Relaxed surfaces of Fe3Pd8 (I4/mmm)

Miller indices refer to the conventional cell with roughly a = 2.7 Å, c = 41.9 Å. A slab's termination, or an adsorbate's site, needn't be the most stable one. Unless it was free, the lattice is the bulk crystal's, which may come from another functional.

A (001) slab (3 Fe and 8 Pd atoms, net moment 12.3 μB), relaxed in r2SCAN:
11
Lattice="2.7372 0 0 0 2.7372 0 0 0 33.1875" pbc="T T F"
Pd 0 0 7.182
Fe 1.369 1.369 8.934
Pd 0 0 10.723
Pd 1.369 1.369 12.765
Pd 0 0 14.809
Fe 1.369 1.369 16.594
Pd 0 0 18.378
Pd 1.369 1.369 20.423
Pd 0 0 22.464
Fe 1.369 1.369 24.253
Pd 0 0 26.006

A (1 0 11) slab (15 Fe and 40 Pd atoms, net moment 61.1 μB), relaxed in r2SCAN:
55
Lattice="2.7372 0 0 -1.3686 25.8233 0 0 0 23.3595" pbc="T T F"
Pd 1.369 5.249 7.213
Pd 0 7.771 7.194
Pd 0 12.231 7.176
Pd 1.369 14.726 7.245
Pd 0 17.189 7.24
Pd 0 21.639 7.223
Pd 1.369 0.772 7.267
Fe 1.369 10 7.316
Pd 1.369 24.134 7.29
Fe 0 2.981 7.386
Fe 1.369 19.405 7.363
Fe 1.369 8.441 9.346
Fe 0 1.44 9.396
Pd 0 10.689 9.386
Fe 1.369 17.849 9.383
Pd 0 20.103 9.435
Pd 1.369 3.714 9.456
Pd 0 6.19 9.483
Pd 1.369 13.155 9.453
Pd 0 15.611 9.534
Pd 1.369 22.568 9.497
Pd 0 25.032 9.581
Pd 0 9.072 11.549
Pd 1.369 2.069 11.598
Fe 1.369 6.845 11.631
Pd 0 18.48 11.593
Pd 1.369 11.544 11.656
Fe 1.369 16.249 11.68
Pd 1.369 20.954 11.703
Fe 1.369 25.653 11.728
Pd 0 4.605 11.761
Pd 0 14.018 11.766
Pd 0 23.426 11.811
Pd 0 7.466 13.779
Pd 0 16.887 13.826
Pd 1.369 0.485 13.877
Pd 0 2.961 13.903
Pd 1.369 9.93 13.862
Pd 0 12.395 13.925
Pd 1.369 19.343 13.907
Fe 1.369 5.235 13.964
Fe 1.369 14.649 13.976
Pd 0 21.809 13.974
Fe 1.369 24.057 14.014
Fe 1.369 3.693 15.974
Fe 1.369 13.093 15.996
Fe 1.369 22.498 16.044
Pd 0 1.426 16.147
Pd 0 5.903 16.092
Pd 1.369 8.364 16.07
Pd 0 10.859 16.137
Pd 0 15.309 16.12
Pd 1.369 17.772 16.114
Pd 0 20.267 16.183
Pd 0 24.727 16.165

A (107) slab (15 Fe and 40 Pd atoms, net moment 61.4 μB), relaxed in r2SCAN with the first 21 atoms held:
55
Lattice="2.7372 0 0 -1.3686 23.0648 0 0 0 27.4218" pbc="T T F"
Pd 0 21.024 11.519
Pd 0 8.053 11.615
Pd 1.369 18.593 11.914
Fe 1.369 5.863 12.12
Pd 0 16.163 12.309
Pd 0 3.665 12.62
Fe 1.369 13.97 12.812
Pd 1.369 1.21 13.004
Pd 0 11.776 13.315
Fe 1.369 22.076 13.504
Pd 1.369 9.346 13.71
Pd 0 19.887 14.009
Pd 0 6.916 14.105
Pd 1.369 17.456 14.404
Fe 1.369 4.727 14.61
Pd 0 15.026 14.799
Pd 0 2.528 15.11
Fe 1.369 12.833 15.302
Pd 1.369 0.073 15.494
Pd 0 10.639 15.805
Fe 1.369 20.939 15.994
Fe 1.369 8.015 7.395
Pd 0 5.872 7.606
Pd 1.369 3.427 8.072
Pd 0 14.105 8.445
Fe 0 1.241 8.661
Pd 1.369 11.688 8.735
Pd 0 22.134 8.976
Pd 0 9.298 9.072
Pd 1.369 19.725 9.443
Fe 1.369 7.013 9.614
Pd 0 17.284 9.814
Pd 0 4.804 10.13
Fe 1.369 15.146 10.318
Pd 1.369 2.354 10.551
Pd 0 12.929 10.853
Fe 0 0.126 10.962
Pd 1.369 10.482 11.222
Pd 1.369 8.218 16.198
Pd 0 18.737 16.453
Pd 0 5.781 16.567
Pd 1.369 16.321 16.891
Fe 1.369 3.58 17.077
Pd 0 13.894 17.27
Pd 0 1.393 17.603
Fe 1.369 11.701 17.801
Pd 0 21.995 18.01
Pd 0 9.408 18.347
Fe 1.369 19.814 18.343
Pd 1.369 7.018 18.685
Pd 0 17.678 18.937
Pd 0 4.595 18.969
Pd 1.369 15.23 19.354
Pd 0 12.832 19.796
Fe 1.369 10.701 20.018
